Relaxed point defects in ScTaGe (P4/nmm)

Each is one defect in a periodic cell, named by the atoms that it adds and removes. Nearby atoms may have rearranged, and its site needn't be the most stable one. Unless it was free, the lattice is the bulk crystal's, which may come from another functional.

One Sc vacancy (Ge16Sc15Ta16, net moment 5.7 μB), relaxed in r2SCAN:
47
Lattice="0 -7.8263 7.4224 -7.8263 0 7.4224 -15.6525 -15.6525 14.8448" pbc="T T T"
Sc -4.896 -4.896 4.82
Sc -0.97 -4.9 4.839
Sc -4.9 -0.97 4.839
Ge -2.935 -2.935 5.447
Ta -4.889 -6.848 7.43
Ta -6.848 -4.889 7.43
Ta -2.935 -4.886 7.415
Ta -4.886 -2.935 7.415
Ge -8.806 -8.806 9.382
Ge -4.889 -8.806 9.382
Ge -8.806 -4.889 9.382
Sc -6.848 -6.848 10.038
Sc -8.8 -12.722 12.242
Sc -12.722 -8.8 12.242
Sc -12.726 -12.726 12.262
Sc -8.796 -8.796 12.262
Ge -10.761 -10.761 12.869
Ge -6.848 -10.772 12.876
Ge -10.772 -6.848 12.876
Ge -6.848 -6.848 12.925
Ta -10.761 -12.712 14.838
Ta -12.712 -10.761 14.838
Ta -8.81 -10.761 14.838
Ta -10.761 -8.81 14.838
Ta -12.716 -14.674 14.869
Ta -8.807 -14.674 14.853
Ta -14.674 -12.716 14.869
Ta -14.674 -8.807 14.853
Ge -16.628 -16.628 16.801
Ge -12.72 -16.628 16.801
Ge -16.628 -12.72 16.801
Ge -12.72 -12.72 16.801
Sc -10.741 -14.674 17.426
Sc -10.761 -10.761 17.427
Sc -14.674 -10.741 17.426
Sc -16.626 -16.626 19.665
Ge -14.674 -18.576 20.298
Ge -18.576 -14.674 20.298
Ge -14.674 -14.674 20.33
Ta -16.632 -22.5 22.292
Ta -16.636 -18.587 22.26
Ta -22.5 -16.632 22.292
Ta -18.587 -16.636 22.26
Ge -20.542 -20.542 24.227
Sc -18.607 -22.5 24.848
Sc -22.5 -18.607 24.848
Sc -18.587 -18.587 24.849

One Ta vacancy (Ge16Sc16Ta15, net moment 6.3 μB), relaxed in r2SCAN:
47
Lattice="0 -7.8263 7.4224 -7.8263 0 7.4224 -15.6525 -15.6525 14.8448" pbc="T T T"
Sc -4.891 -4.882 4.813
Sc -0.989 -4.893 4.826
Sc -4.891 -0.931 4.872
Ge -2.941 -2.918 5.475
Ta -4.891 -6.848 7.422
Ta -0.982 -6.848 7.414
Ta -6.845 -4.894 7.422
Ta -2.938 -4.894 7.422
Ge -8.822 -8.799 9.37
Ge -4.891 -8.794 9.391
Ge -8.822 -4.897 9.37
Sc -6.858 -6.848 10.032
Sc -8.794 -12.719 12.248
Sc -12.718 -8.814 12.235
Sc -8.815 -8.803 12.248
Sc -12.718 -12.765 12.294
Ge -10.767 -10.778 12.897
Ge -6.842 -10.744 12.897
Ge -10.772 -6.848 12.876
Ge -6.885 -6.848 12.876
Ta -8.801 -14.674 14.836
Ta -14.62 -12.772 14.845
Ta -10.815 -12.772 14.845
Ta -8.805 -10.761 14.845
Ta -14.671 -8.802 14.845
Ta -10.764 -8.802 14.845
Ta -12.718 -10.758 14.853
Ge -12.718 -16.668 16.814
Ge -16.614 -16.625 16.792
Ge -16.614 -12.723 16.792
Ge -12.718 -12.681 16.814
Sc -14.626 -14.674 17.395
Sc -10.809 -14.674 17.395
Sc -14.673 -10.75 17.441
Sc -10.763 -10.75 17.441
Sc -16.62 -16.629 19.671
Ge -14.669 -18.604 20.32
Ge -18.55 -14.674 20.298
Ge -14.664 -14.674 20.299
Ta -20.544 -18.591 22.276
Ta -16.631 -18.587 22.267
Ta -22.446 -16.577 22.267
Ta -18.642 -16.577 22.267
Ge -20.544 -20.554 24.236
Sc -18.577 -22.5 24.877
Sc -22.499 -18.598 24.864
Sc -18.589 -18.598 24.864

One Ge vacancy (Ge15Sc16Ta16, net moment 8.7 μB), relaxed in r2SCAN:
47
Lattice="0 -7.8263 7.4224 -7.8263 0 7.4224 -15.6525 -15.6525 14.8448" pbc="T T T"
Sc -4.872 -4.872 4.828
Sc -0.98 -4.89 4.815
Sc -4.89 -0.98 4.815
Ge -2.935 -2.935 5.473
Ta -4.899 -6.848 7.409
Ta -0.976 -6.848 7.42
Ta -6.848 -4.899 7.409
Ta -2.938 -4.896 7.425
Ta -4.896 -2.938 7.425
Ta -6.848 -0.976 7.42
Ge -8.797 -8.797 9.374
Ge -4.899 -8.797 9.374
Ge -8.797 -4.899 9.374
Sc -6.848 -6.848 10.01
Sc -12.716 -12.716 12.237
Sc -8.824 -12.698 12.25
Sc -12.698 -8.824 12.25
Sc -8.806 -8.806 12.237
Ge -10.761 -10.761 12.895
Ge -6.848 -10.785 12.878
Ge -10.785 -6.848 12.878
Ge -6.848 -6.848 12.872
Ta -12.72 -14.674 14.842
Ta -8.797 -14.674 14.832
Ta -14.674 -12.72 14.842
Ta -10.758 -12.722 14.847
Ta -12.722 -10.758 14.847
Ta -8.8 -10.765 14.847
Ta -14.674 -8.797 14.832
Ta -10.765 -8.8 14.847
Ge -16.631 -16.631 16.801
Ge -12.718 -16.631 16.801
Ge -16.631 -12.718 16.801
Ge -12.718 -12.718 16.801
Sc -14.674 -14.674 17.443
Sc -10.777 -14.674 17.451
Sc -14.674 -10.777 17.451
Sc -10.761 -10.761 17.453
Sc -16.65 -16.65 19.672
Ge -14.674 -18.563 20.3
Ge -18.563 -14.674 20.3
Ta -16.626 -18.584 22.27
Ta -18.584 -16.626 22.27
Ge -20.552 -20.552 24.219
Sc -18.571 -22.5 24.873
Sc -22.5 -18.571 24.873
Sc -18.587 -18.587 24.876
